Relaxed structures from a DFT study of interstitial Rh in Si3N4 (P63/m)

They can include metastable forms and reference structures, such as a clean host or a free molecule. Learned potentials proposed many of the starting structures, and made any amorphous part.

A periodic cell (N96RhSi72, charge +1, net moment 2 μB), relaxed in HSE06:
169
Lattice="0 -13.1593 0 11.3963 -6.5797 0 -3.7988 6.5797 11.6104" pbc="T T T"
N 8.612 -15.328 0.728
Si 5.394 -14.673 0.728
Si 10.009 -14.311 0.728
N 5.212 -12.954 0.728
N 1.377 -11.178 0.726
N 8.967 -11.197 0.728
Si -0.217 -10.496 0.722
Si 7.388 -10.495 0.727
N -0.009 -8.778 0.73
N 7.605 -8.778 0.73
N 4.793 -8.705 0.723
Si 1.574 -8.131 0.706
Si 9.197 -8.099 0.722
Si 6.253 -7.731 0.706
N 1.46 -6.379 0.723
N 8.99 -6.378 0.726
N 5.141 -4.655 0.723
Si 3.568 -3.879 0.706
N 1.027 -2.184 0.726
N 3.798 -2.184 0.73
Si 2.415 -1.145 0.722
Rh 3.798 -6.58 1.451
N 10.381 -17.571 2.175
Si 7.813 -15.824 2.18
N 6.219 -15.142 2.177
N 2.385 -13.365 2.175
N 10.002 -13.362 2.177
Si 5.182 -12.015 2.18
Si 2.203 -11.646 2.175
Si 9.796 -11.64 2.18
N 3.798 -10.976 2.173
N 6.569 -10.976 2.177
Si 4.029 -9.282 2.197
N 2.455 -8.505 2.18
N 10.025 -8.543 2.175
N 6.136 -6.781 2.18
Si 1.343 -5.429 2.197
Si 8.983 -5.429 2.175
Si 6.023 -5.03 2.197
N 2.803 -4.455 2.18
N -0.009 -4.382 2.173
N 7.606 -4.382 2.173
Si 0.208 -2.665 2.175
N 8.619 -15.328 3.628
Si 5.388 -14.684 3.631
Si 10.021 -14.31 3.631
N 5.208 -12.961 3.628
N 1.379 -11.181 3.624
N 8.964 -11.19 3.628
Si -0.21 -10.49 3.627
Si 7.381 -10.485 3.631
N 0.004 -8.776 3.622
N 4.83 -8.776 3.641
N 7.597 -8.768 3.622
Si 1.584 -8.096 3.65
Si 9.189 -8.097 3.627
Si 6.217 -7.739 3.65
N 1.38 -6.376 3.641
N 8.993 -6.375 3.624
N 5.184 -4.588 3.641
Si 3.593 -3.905 3.65
N 1.023 -2.184 3.624
N 3.794 -2.196 3.622
Si 2.416 -1.153 3.627
Si 5.179 -12.011 5.082
Si 2.208 -11.641 5.078
N 3.798 -10.971 5.08
N 6.576 -10.986 5.08
Si 4.012 -9.261 5.095
N 2.432 -8.544 5.086
N -1.406 -6.783 5.08
N 6.182 -6.781 5.086
Si 1.369 -5.425 5.095
Si 8.977 -5.427 5.078
Si -1.595 -5.06 5.082
Si 6.013 -5.054 5.095
N -0.005 -4.384 5.08
N 2.78 -4.415 5.085
N 7.601 -4.384 5.08
Si 0.21 -2.672 5.078
Si 7.811 -2.669 5.082
N -1.372 -1.966 5.074
N 6.225 -1.971 5.08
N 2.387 -0.205 5.074
N -1.017 2.17 5.073
N 8.618 -15.332 6.531
N 5.205 -12.958 6.531
N 1.372 -11.189 6.526
N 8.968 -11.189 6.531
Si -0.212 -10.486 6.525
Si 7.383 -10.488 6.532
N 0.001 -8.773 6.527
N 4.818 -8.755 6.539
N 7.596 -8.773 6.527
Si 1.59 -8.099 6.539
Si 9.186 -8.1 6.525
Si -1.378 -7.731 6.532
Si 6.218 -7.732 6.539
N 1.405 -6.376 6.539
N 9.003 -6.377 6.526
N 5.171 -4.609 6.539
Si 3.586 -3.908 6.539
N 1.02 -2.174 6.526
N 3.798 -2.195 6.527
Si 5.39 -1.522 6.532
Si 2.42 -1.154 6.525
Si 5.176 -12.009 7.981
N 3.797 -10.967 7.986
N 6.576 -10.988 7.982
Si 4.01 -9.253 7.989
N 2.426 -8.551 7.988
N -1.407 -6.782 7.982
N 6.191 -6.783 7.988
Si 1.377 -5.427 7.989
Si -1.592 -5.059 7.981
Si 6.008 -5.06 7.989
N -0.001 -4.385 7.986
N 2.778 -4.406 7.988
N 7.598 -4.387 7.986
Si 0.211 -2.672 7.974
Si 7.811 -2.672 7.981
N -1.374 -1.971 7.974
N 6.226 -1.971 7.982
N 2.393 -0.204 7.974
Si -2.42 1.152 7.974
Si 2.207 1.519 7.974
N -1.021 2.174 7.974
Si 7.383 -10.491 9.431
N -0.001 -8.768 9.433
N 4.815 -8.75 9.44
N 7.593 -8.776 9.433
Si 1.59 -8.098 9.435
Si -1.381 -7.729 9.431
Si 6.217 -7.734 9.436
N 1.41 -6.375 9.44
N -2.427 -4.609 9.434
N 5.17 -4.614 9.44
Si 3.588 -3.908 9.435
N 1.017 -2.165 9.428
N 3.803 -2.196 9.433
Si -2.215 -1.526 9.419
Si 5.393 -1.52 9.431
Si 2.428 -1.156 9.419
N -2.385 0.2 9.428
N 5.204 0.203 9.433
N 1.365 1.964 9.428
Si -0.215 2.68 9.419
N -2.779 4.405 9.434
Si 5.172 -12.009 10.882
N 3.794 -10.964 10.892
N 6.575 -10.991 10.885
Si 4.008 -9.25 10.887
N 2.419 -8.558 10.889
N -1.41 -6.779 10.885
N 6.201 -6.785 10.89
Si 1.381 -5.427 10.886
Si -1.591 -5.056 10.882
Si 6.005 -5.064 10.887
N 0.004 -4.384 10.892
N 2.775 -4.396 10.889
N 7.597 -4.392 10.892
Si 0.205 -2.675 10.864
Si 7.813 -2.675 10.882
N -1.387 -1.992 10.872
N 6.23 -1.97 10.885
N 2.418 -0.205 10.872
Si -2.42 1.159 10.864
Si 2.213 1.515 10.864
N -1.033 2.196 10.872

A periodic cell (N96RhSi72, net moment 1 μB), relaxed in HSE06:
169
Lattice="0 -13.1593 0 11.3963 -6.5797 0 -3.7988 6.5797 11.6104" pbc="T T T"
N 8.611 -15.327 0.727
Si 5.387 -14.681 0.728
Si 10.011 -14.309 0.726
N 5.2 -12.957 0.728
N 1.371 -11.191 0.723
N 8.971 -11.187 0.728
Si -0.215 -10.493 0.724
Si 7.383 -10.487 0.726
N -0.015 -8.779 0.713
N 4.862 -8.814 0.687
N 7.604 -8.773 0.722
Si 1.572 -8.11 0.707
Si 9.191 -8.098 0.724
Si 6.222 -7.738 0.707
N 1.37 -6.387 0.716
N 9.005 -6.376 0.725
N 5.196 -4.576 0.713
Si 3.597 -3.914 0.716
N 1.023 -2.18 0.727
N 3.794 -2.199 0.731
Si 2.419 -1.152 0.727
Si 4.016 -9.228 2.149
N 10.379 -17.57 2.176
Si 7.81 -15.824 2.18
N 6.224 -15.124 2.179
N 2.392 -13.359 2.175
N 9.985 -13.362 2.178
Si 5.173 -12.003 2.177
Si 2.213 -11.631 2.175
Si 9.807 -11.638 2.178
N 3.801 -10.953 2.174
N 6.58 -10.989 2.179
N 2.372 -8.598 2.167
N 10.025 -8.547 2.176
N 6.231 -6.773 2.166
Si 1.366 -5.452 2.178
Si 8.976 -5.425 2.175
Si 6.01 -5.036 2.178
N 2.816 -4.47 2.178
N 0.005 -4.386 2.175
N 7.605 -4.378 2.176
Si 0.21 -2.673 2.176
Rh 3.899 -6.763 2.629
N 8.613 -15.324 3.63
Si 5.386 -14.682 3.63
Si 10.017 -14.308 3.632
N 5.199 -12.956 3.628
N 1.372 -11.191 3.627
N 8.972 -11.186 3.629
Si -0.213 -10.491 3.628
Si 7.387 -10.487 3.628
N -0.011 -8.778 3.637
N 7.598 -8.771 3.631
N 4.817 -8.745 3.638
Si 1.58 -8.107 3.639
Si 9.189 -8.097 3.627
Si 6.232 -7.715 3.643
N 1.332 -6.383 3.645
N 9.003 -6.374 3.627
Si 3.597 -3.916 3.644
N 1.022 -2.177 3.624
N 3.792 -2.198 3.625
Si 2.42 -1.15 3.625
N 5.218 -4.539 3.65
Si 5.176 -12.008 5.079
Si 2.207 -11.638 5.077
N 3.799 -10.965 5.081
N 6.576 -10.984 5.078
Si 4.003 -9.252 5.094
N 2.414 -8.565 5.089
N -1.414 -6.781 5.084
N 6.215 -6.77 5.094
Si 1.366 -5.427 5.09
Si 8.98 -5.428 5.081
Si -1.594 -5.058 5.082
Si 6.024 -5.044 5.096
N -0.005 -4.38 5.086
N 2.776 -4.412 5.085
N 7.612 -4.379 5.09
Si 0.212 -2.669 5.076
Si 7.811 -2.664 5.081
N -1.371 -1.965 5.077
N 6.227 -1.962 5.082
N 2.391 -0.203 5.076
N -1.014 2.167 5.08
N 8.615 -15.328 6.534
N 5.204 -12.955 6.531
N 1.372 -11.19 6.529
N 8.966 -11.19 6.532
Si -0.213 -10.488 6.531
Si 7.383 -10.487 6.531
N -0.005 -8.773 6.536
N 7.597 -8.773 6.531
N 4.816 -8.744 6.537
Si 1.585 -8.103 6.538
Si 9.187 -8.1 6.528
Si -1.381 -7.73 6.534
Si 6.222 -7.728 6.538
N 1.404 -6.379 6.537
N 9.007 -6.377 6.531
N 5.173 -4.607 6.54
Si 3.586 -3.909 6.535
N 1.02 -2.171 6.525
N 3.799 -2.195 6.529
Si 5.389 -1.519 6.532
Si 2.421 -1.152 6.526
Si 5.175 -12.007 7.982
N 3.799 -10.964 7.981
N 6.575 -10.985 7.982
Si 4.01 -9.25 7.988
N 2.424 -8.551 7.987
N -1.408 -6.783 7.985
N 6.191 -6.782 7.989
Si 1.377 -5.43 7.986
Si -1.592 -5.06 7.982
Si 6.008 -5.058 7.989
N -0.001 -4.388 7.979
N 2.779 -4.41 7.985
N 7.598 -4.387 7.984
Si 0.212 -2.674 7.972
Si 7.809 -2.673 7.983
N -1.372 -1.972 7.977
N 6.225 -1.97 7.983
N 2.393 -0.203 7.977
Si -2.421 1.151 7.981
Si 2.209 1.521 7.978
N -1.019 2.17 7.982
Si 7.384 -10.487 9.432
N -0.002 -8.777 9.438
N 4.818 -8.751 9.437
N 7.598 -8.773 9.432
Si 1.589 -8.102 9.437
Si -1.379 -7.734 9.434
Si 6.22 -7.731 9.437
N 1.405 -6.38 9.435
N -2.43 -4.612 9.432
N 5.171 -4.607 9.437
Si 3.585 -3.909 9.436
N 1.02 -2.176 9.419
N 3.797 -2.194 9.434
Si -2.206 -1.522 9.428
Si 5.388 -1.521 9.433
Si 2.418 -1.153 9.426
N -2.393 0.201 9.43
N 5.204 0.202 9.432
N 1.374 1.97 9.429
Si -0.212 2.668 9.432
N -2.779 4.404 9.434
Si 5.179 -12.009 10.882
N 3.805 -10.965 10.879
N 6.58 -10.992 10.882
Si 4.01 -9.25 10.887
N 2.425 -8.548 10.887
N -1.412 -6.788 10.885
N 6.186 -6.781 10.886
Si 1.378 -5.432 10.886
Si -1.595 -5.065 10.882
Si 6.005 -5.058 10.887
N -0.005 -4.398 10.872
N 2.783 -4.417 10.884
N 7.596 -4.385 10.883
Si 0.216 -2.688 10.865
Si 7.811 -2.673 10.884
N -1.368 -1.973 10.878
N 6.228 -1.966 10.884
N 2.387 -0.201 10.876
Si -2.427 1.149 10.881
Si 2.216 1.525 10.877
N -1.017 2.161 10.885

A periodic cell (N96RhSi72, charge -1), relaxed in HSE06:
169
Lattice="0 -13.1593 0 11.3963 -6.5797 0 -3.7988 6.5797 11.6104" pbc="T T T"
N 8.613 -15.343 0.735
Si 5.384 -14.672 0.731
Si 10.012 -14.315 0.73
N 5.189 -12.946 0.733
N 1.371 -11.186 0.724
N 8.979 -11.182 0.73
Si -0.216 -10.488 0.727
Si 7.384 -10.484 0.728
N 4.912 -8.888 0.655
N -0.008 -8.776 0.713
N 7.607 -8.771 0.714
Si 1.588 -8.092 0.71
Si 9.191 -8.099 0.727
Si 6.203 -7.745 0.702
N 1.326 -6.38 0.692
N 9.003 -6.375 0.726
N 5.216 -4.515 0.68
Si 3.597 -3.911 0.71
N 1.021 -2.172 0.726
N 3.792 -2.187 0.721
Si 2.419 -1.144 0.73
N 10.362 -17.564 2.176
Si 7.791 -15.854 2.18
N 6.226 -15.109 2.179
N 9.974 -13.367 2.18
N 2.398 -13.341 2.175
Si 5.157 -11.969 2.179
Si 2.237 -11.6 2.175
Si 9.821 -11.639 2.179
N 6.598 -11.003 2.179
N 3.806 -10.898 2.177
Si 4.055 -9.109 2.177
N 2.374 -8.561 2.176
N 10.032 -8.553 2.175
N 6.205 -6.818 2.177
Rh 3.869 -6.671 2.177
Si 1.418 -5.473 2.177
Si 8.946 -5.42 2.175
Si 5.914 -5.087 2.177
N 0.025 -4.403 2.176
N 2.798 -4.399 2.177
N 7.554 -4.406 2.178
Si 0.218 -2.69 2.174
N 8.613 -15.342 3.626
Si 5.385 -14.672 3.627
Si 10.012 -14.315 3.629
N 5.189 -12.946 3.624
N 1.371 -11.186 3.626
N 8.978 -11.182 3.628
Si -0.216 -10.488 3.624
Si 7.384 -10.484 3.63
N -0.007 -8.776 3.641
N 7.607 -8.771 3.639
Si 1.589 -8.092 3.643
Si 9.19 -8.099 3.623
N 9.003 -6.375 3.625
Si 3.598 -3.912 3.643
N 1.021 -2.172 3.622
N 3.793 -2.187 3.632
Si 2.42 -1.144 3.619
N 4.911 -8.888 3.699
Si 6.202 -7.745 3.651
N 1.326 -6.38 3.661
N 5.217 -4.514 3.674
Si 5.177 -12.013 5.081
Si 2.2 -11.644 5.076
N 3.79 -10.988 5.109
N 6.592 -11.011 5.086
Si 4.02 -9.282 5.1
N 2.437 -8.557 5.087
N -1.423 -6.783 5.083
N 6.191 -6.774 5.093
Si 1.364 -5.423 5.091
Si 8.98 -5.429 5.077
Si -1.594 -5.057 5.079
Si 6.02 -5.046 5.094
N -0.007 -4.377 5.091
N 2.773 -4.41 5.088
N 7.611 -4.383 5.099
Si 0.213 -2.667 5.073
Si 7.81 -2.669 5.08
N -1.368 -1.961 5.077
N 6.232 -1.951 5.082
N 2.379 -0.207 5.076
N -1.015 2.167 5.078
N 8.619 -15.332 6.534
N 5.204 -12.959 6.536
N 1.367 -11.193 6.528
N 8.971 -11.187 6.534
Si -0.213 -10.486 6.527
Si 7.384 -10.491 6.532
N 0.002 -8.771 6.533
N 7.594 -8.775 6.532
Si 1.597 -8.101 6.533
Si 9.185 -8.102 6.526
Si -1.378 -7.73 6.531
Si 6.215 -7.732 6.537
N 1.405 -6.377 6.54
N 9.007 -6.379 6.528
N 5.175 -4.607 6.545
Si 3.587 -3.911 6.535
N 1.02 -2.173 6.523
N 3.8 -2.196 6.531
Si 5.391 -1.521 6.532
Si 2.421 -1.155 6.524
N 4.819 -8.759 6.552
Si 5.175 -12.009 7.983
N 3.797 -10.968 7.987
N 6.576 -10.988 7.984
Si 4.011 -9.254 7.995
N 2.427 -8.551 7.988
N -1.407 -6.783 7.984
N 6.19 -6.783 7.989
Si 1.377 -5.429 7.988
Si -1.59 -5.059 7.982
Si 6.009 -5.06 7.991
N 0 -4.387 7.976
N 2.78 -4.411 7.985
N 7.6 -4.388 7.983
Si 0.212 -2.674 7.97
Si 7.811 -2.674 7.982
N -1.373 -1.972 7.975
N 6.226 -1.972 7.984
N 2.392 -0.205 7.974
Si -2.42 1.151 7.976
Si 2.207 1.518 7.974
N -1.021 2.174 7.977
Si 7.384 -10.487 9.434
N 0 -8.775 9.433
N 4.82 -8.753 9.442
N 7.599 -8.772 9.433
Si 1.591 -8.1 9.437
Si -1.378 -7.733 9.434
Si 6.219 -7.731 9.44
N 1.404 -6.379 9.434
N -2.431 -4.613 9.429
N 5.174 -4.607 9.437
Si 3.587 -3.912 9.437
N 1.02 -2.179 9.413
N 3.797 -2.196 9.431
Si -2.203 -1.522 9.43
Si 5.388 -1.523 9.435
Si 2.417 -1.153 9.427
N -2.392 0.202 9.423
N 5.207 0.2 9.432
N 1.373 1.971 9.42
Si -0.212 2.67 9.429
N -2.778 4.407 9.431
Si 5.181 -12.01 10.884
N 3.812 -10.963 10.868
N 6.583 -10.993 10.883
Si 4.01 -9.249 10.893
N 2.432 -8.531 10.887
N -1.421 -6.786 10.883
N 6.176 -6.783 10.888
Si 1.378 -5.432 10.888
Si -1.599 -5.064 10.883
Si 6.005 -5.058 10.891
N -0.009 -4.408 10.855
N 2.793 -4.431 10.882
N 7.592 -4.377 10.871
Si 0.222 -2.702 10.864
Si 7.811 -2.667 10.884
N -1.362 -1.977 10.876
N 6.231 -1.96 10.883
N 2.393 -0.195 10.871
Si -2.434 1.156 10.873
Si 2.221 1.533 10.87
N -1.026 2.171 10.876

A periodic cell (N96RhSi72, charge +1, net moment 2 μB), relaxed in DD-r2SCAN (24.8% exact exchange):
169
Lattice="0 -13.1054 0 11.3496 -6.5527 0 -3.7832 6.5527 11.5686" pbc="T T T"
N 8.574 -15.265 0.725
Si 5.371 -14.61 0.725
Si 9.965 -14.254 0.725
N 5.191 -12.899 0.725
N 8.932 -11.153 0.725
N 1.373 -11.133 0.724
Si -0.214 -10.455 0.72
Si 7.36 -10.453 0.725
N -0.012 -8.743 0.727
N 4.776 -8.676 0.722
N 7.577 -8.744 0.727
Si 1.561 -8.096 0.705
Si 9.159 -8.063 0.72
Si 6.23 -7.704 0.705
N 1.447 -6.352 0.722
N 8.954 -6.349 0.724
N 5.124 -4.631 0.722
Si 3.556 -3.858 0.705
N 1.02 -2.175 0.724
N 3.783 -2.171 0.727
Si 2.402 -1.141 0.72
Rh 3.782 -6.553 1.446
N 10.341 -17.499 2.168
Si 7.779 -15.757 2.173
N 6.192 -15.078 2.169
N 2.374 -13.312 2.168
N 9.96 -13.309 2.169
Si 5.163 -11.965 2.173
Si 2.193 -11.601 2.168
Si 9.755 -11.595 2.173
N 3.782 -10.934 2.166
N 6.545 -10.93 2.169
Si 4.009 -9.248 2.188
N 2.441 -8.475 2.171
N 9.982 -8.506 2.168
N 6.118 -6.754 2.171
Si 1.335 -5.401 2.188
Si 8.949 -5.405 2.168
Si 6.003 -5.009 2.188
N -0.012 -4.362 2.166
N 2.789 -4.43 2.171
N 7.577 -4.362 2.166
Si 0.205 -2.652 2.168
N 8.581 -15.266 3.616
Si 5.365 -14.621 3.618
Si 9.978 -14.253 3.618
N 5.186 -12.905 3.616
N 1.375 -11.137 3.612
N 8.929 -11.145 3.616
Si -0.207 -10.448 3.615
Si 7.353 -10.442 3.618
N 0.003 -8.74 3.609
N 4.807 -8.739 3.626
N 7.566 -8.732 3.609
Si 1.577 -8.061 3.635
Si 9.15 -8.061 3.615
Si 6.191 -7.709 3.635
N 1.377 -6.347 3.626
N 8.956 -6.346 3.612
N 5.164 -4.572 3.626
Si 3.579 -3.889 3.635
N 1.016 -2.175 3.612
N 3.778 -2.187 3.609
Si 2.404 -1.15 3.615
Si 5.159 -11.959 5.064
Si 2.2 -11.596 5.06
N 3.783 -10.925 5.062
N 6.551 -10.939 5.062
Si 3.993 -9.221 5.075
N 2.42 -8.508 5.066
N -1.4 -6.757 5.062
N 6.157 -6.755 5.066
Si 1.366 -5.401 5.075
Si 8.941 -5.402 5.06
Si -1.588 -5.042 5.064
Si 5.988 -5.036 5.075
N -0.004 -4.367 5.062
N 2.771 -4.395 5.066
N 7.569 -4.366 5.062
Si 0.207 -2.661 5.06
Si 7.776 -2.658 5.064
N -1.369 -1.957 5.056
N 6.197 -1.962 5.062
N 2.378 -0.206 5.056
N -1.012 2.163 5.056
N 8.581 -15.27 6.508
N 5.183 -12.902 6.508
N 1.368 -11.144 6.503
N 8.933 -11.144 6.508
Si -0.209 -10.444 6.502
Si 7.355 -10.445 6.509
N 0.001 -8.737 6.504
N 4.796 -8.719 6.515
N 7.564 -8.736 6.504
Si 1.583 -8.063 6.515
Si 9.148 -8.064 6.502
Si -1.374 -7.701 6.509
Si 6.19 -7.703 6.515
N 1.399 -6.348 6.515
N 8.966 -6.348 6.503
N 5.152 -4.591 6.515
Si 3.574 -3.893 6.515
N 1.013 -2.166 6.503
N 3.782 -2.186 6.504
Si 5.366 -1.513 6.509
Si 2.409 -1.151 6.502
Si 0.208 -2.66 7.947
N -1.37 -1.962 7.947
N 2.383 -0.205 7.947
Si -2.409 1.15 7.947
Si 2.199 1.51 7.947
N -1.015 2.167 7.947
Si 5.156 -11.957 7.953
N 3.781 -10.922 7.957
N 6.551 -10.941 7.954
Si 3.991 -9.215 7.959
N 2.413 -8.514 7.958
N -1.402 -6.756 7.954
N 6.166 -6.758 7.958
Si 1.373 -5.402 7.959
Si -1.585 -5.04 7.953
Si 5.984 -5.042 7.959
N -0.001 -4.367 7.957
N 2.768 -4.387 7.958
N 7.567 -4.369 7.957
Si 7.776 -2.661 7.953
N 6.198 -1.962 7.954
Si 7.355 -10.448 9.398
N -0.001 -8.733 9.4
N 4.793 -8.716 9.405
N 7.562 -8.739 9.4
Si 1.582 -8.063 9.401
Si -1.377 -7.699 9.398
Si 6.19 -7.704 9.401
N 1.404 -6.347 9.405
N -2.415 -4.591 9.4
N 5.151 -4.596 9.405
Si 3.575 -3.892 9.401
N 1.011 -2.158 9.395
N 3.786 -2.186 9.4
Si -2.206 -1.517 9.387
Si 5.369 -1.511 9.398
Si 2.415 -1.152 9.387
N -2.375 0.203 9.395
N 5.182 0.204 9.4
N 1.362 1.955 9.395
Si -0.211 2.668 9.387
N -2.769 4.386 9.4
Si 5.153 -11.958 10.843
N 6.55 -10.945 10.846
Si 3.989 -9.211 10.847
N 2.407 -8.522 10.85
N -1.405 -6.754 10.846
N 6.175 -6.76 10.85
Si 1.377 -5.403 10.847
Si -1.584 -5.037 10.843
Si 5.981 -5.045 10.847
N 2.765 -4.377 10.85
Si 0.202 -2.664 10.827
Si 7.778 -2.663 10.843
N -1.382 -1.981 10.836
N 6.202 -1.96 10.846
N 2.405 -0.206 10.836
Si -2.409 1.156 10.827
Si 2.205 1.508 10.827
N -1.025 2.186 10.836
N 3.778 -10.919 10.853
N 0.004 -4.366 10.853
N 7.565 -4.373 10.853

A periodic cell (N96RhSi72, net moment 1 μB), relaxed in DD-r2SCAN (24.8% exact exchange):
169
Lattice="0 -13.1054 0 11.3496 -6.5527 0 -3.7832 6.5527 11.5686" pbc="T T T"
N 8.573 -15.265 0.724
Si 5.364 -14.618 0.725
Si 9.968 -14.253 0.723
N 5.179 -12.901 0.725
N 1.367 -11.147 0.72
N 8.936 -11.143 0.725
Si -0.212 -10.45 0.721
Si 7.356 -10.445 0.723
N 4.838 -8.776 0.688
N -0.016 -8.743 0.711
N 7.573 -8.738 0.72
Si 1.564 -8.075 0.707
Si 9.153 -8.063 0.722
Si 6.197 -7.708 0.707
N 1.366 -6.358 0.716
N 8.968 -6.347 0.722
N 5.176 -4.56 0.713
Si 3.584 -3.898 0.715
N 1.016 -2.172 0.724
N 3.779 -2.189 0.729
Si 2.408 -1.149 0.725
Si 3.995 -9.191 2.143
N 10.339 -17.498 2.168
Si 7.775 -15.758 2.171
N 6.197 -15.06 2.17
N 2.382 -13.306 2.168
N 9.944 -13.31 2.17
Si 5.154 -11.951 2.169
Si 2.204 -11.586 2.167
Si 9.766 -11.594 2.17
N 3.785 -10.909 2.166
N 6.556 -10.942 2.171
N 2.357 -8.567 2.162
N 9.983 -8.51 2.169
N 6.21 -6.747 2.16
Si 1.358 -5.424 2.17
Si 8.942 -5.402 2.168
Si 5.991 -5.017 2.17
N 0.002 -4.367 2.168
N 2.802 -4.444 2.171
N 7.577 -4.359 2.168
Si 0.207 -2.66 2.168
Rh 3.88 -6.728 2.625
N 8.575 -15.262 3.617
Si 5.364 -14.618 3.616
Si 9.971 -14.252 3.619
N 5.178 -12.9 3.615
N 1.368 -11.147 3.614
N 8.937 -11.143 3.616
Si -0.211 -10.45 3.615
Si 7.359 -10.445 3.615
N -0.015 -8.744 3.624
N 4.799 -8.714 3.624
N 7.569 -8.736 3.618
Si 1.567 -8.075 3.625
Si 9.152 -8.062 3.615
Si 6.208 -7.688 3.629
N 1.33 -6.356 3.629
N 8.967 -6.346 3.615
N 5.198 -4.523 3.635
Si 3.585 -3.897 3.629
N 1.016 -2.169 3.612
N 3.777 -2.187 3.612
Si 2.408 -1.147 3.613
Si 5.157 -11.957 5.06
Si 2.199 -11.593 5.06
N 3.784 -10.92 5.063
N 6.551 -10.938 5.06
Si 3.985 -9.214 5.074
N 2.401 -8.529 5.069
N -1.408 -6.756 5.066
N 6.19 -6.745 5.074
Si 1.363 -5.404 5.069
Si 8.945 -5.404 5.063
Si -1.586 -5.04 5.064
Si 5.999 -5.027 5.075
N -0.004 -4.364 5.067
N 2.767 -4.393 5.065
N 7.58 -4.361 5.071
Si 0.209 -2.659 5.059
Si 7.776 -2.654 5.063
N -1.367 -1.957 5.059
N 6.199 -1.953 5.064
N 2.382 -0.204 5.059
N -1.009 2.159 5.063
N 8.578 -15.267 6.511
N 5.183 -12.899 6.508
N 1.368 -11.146 6.506
N 8.932 -11.145 6.509
Si -0.209 -10.446 6.508
Si 7.355 -10.444 6.508
N -0.005 -8.738 6.513
N 4.794 -8.71 6.512
N 7.565 -8.737 6.508
Si 1.578 -8.067 6.514
Si 9.149 -8.064 6.505
Si -1.377 -7.701 6.51
Si 6.195 -7.698 6.513
N 1.399 -6.35 6.512
N 8.97 -6.349 6.508
N 5.154 -4.59 6.515
Si 3.574 -3.894 6.511
N 1.014 -2.164 6.502
N 3.783 -2.186 6.506
Si 5.366 -1.51 6.509
Si 2.41 -1.149 6.504
N -0.001 -4.37 7.95
Si 0.209 -2.663 7.945
N -1.369 -1.963 7.949
N 2.383 -0.205 7.949
Si 5.156 -11.956 7.953
N 3.783 -10.919 7.952
N 6.551 -10.939 7.953
Si 3.991 -9.212 7.958
N 2.412 -8.515 7.957
N -1.402 -6.758 7.956
N 6.166 -6.757 7.959
Si 1.373 -5.405 7.957
Si -1.584 -5.042 7.954
Si 5.984 -5.041 7.96
N 2.77 -4.39 7.955
N 7.567 -4.369 7.956
Si 7.775 -2.662 7.954
N 6.197 -1.961 7.954
Si -2.409 1.148 7.953
Si 2.201 1.512 7.95
N -1.013 2.163 7.954
Si 7.356 -10.445 9.398
N -0.002 -8.741 9.404
N 4.796 -8.716 9.402
N 7.567 -8.737 9.398
Si 1.581 -8.067 9.402
Si -1.375 -7.705 9.4
Si 6.192 -7.702 9.403
N 1.399 -6.351 9.4
N -2.417 -4.594 9.398
N 5.153 -4.589 9.402
Si 3.573 -3.894 9.401
N 1.013 -2.168 9.387
N 3.781 -2.185 9.4
Si -2.198 -1.514 9.395
Si 5.366 -1.513 9.399
Si 2.407 -1.15 9.393
N -2.383 0.203 9.397
N 5.183 0.203 9.398
N 1.37 1.96 9.396
Si -0.209 2.656 9.399
N -2.769 4.385 9.4
Si 5.159 -11.958 10.843
N 3.789 -10.92 10.841
N 6.554 -10.945 10.843
Si 3.991 -9.212 10.847
N 2.413 -8.512 10.847
N -1.405 -6.762 10.846
N 6.161 -6.756 10.846
Si 1.374 -5.408 10.846
Si -1.587 -5.046 10.843
Si 5.982 -5.04 10.848
N -0.004 -4.379 10.834
N 2.773 -4.397 10.845
N 7.566 -4.368 10.844
Si 0.213 -2.675 10.829
Si 7.776 -2.662 10.845
N -1.365 -1.963 10.841
N 6.201 -1.958 10.845
N 2.378 -0.203 10.838
Si -2.415 1.145 10.843
Si 2.208 1.516 10.839
N -1.01 2.153 10.847
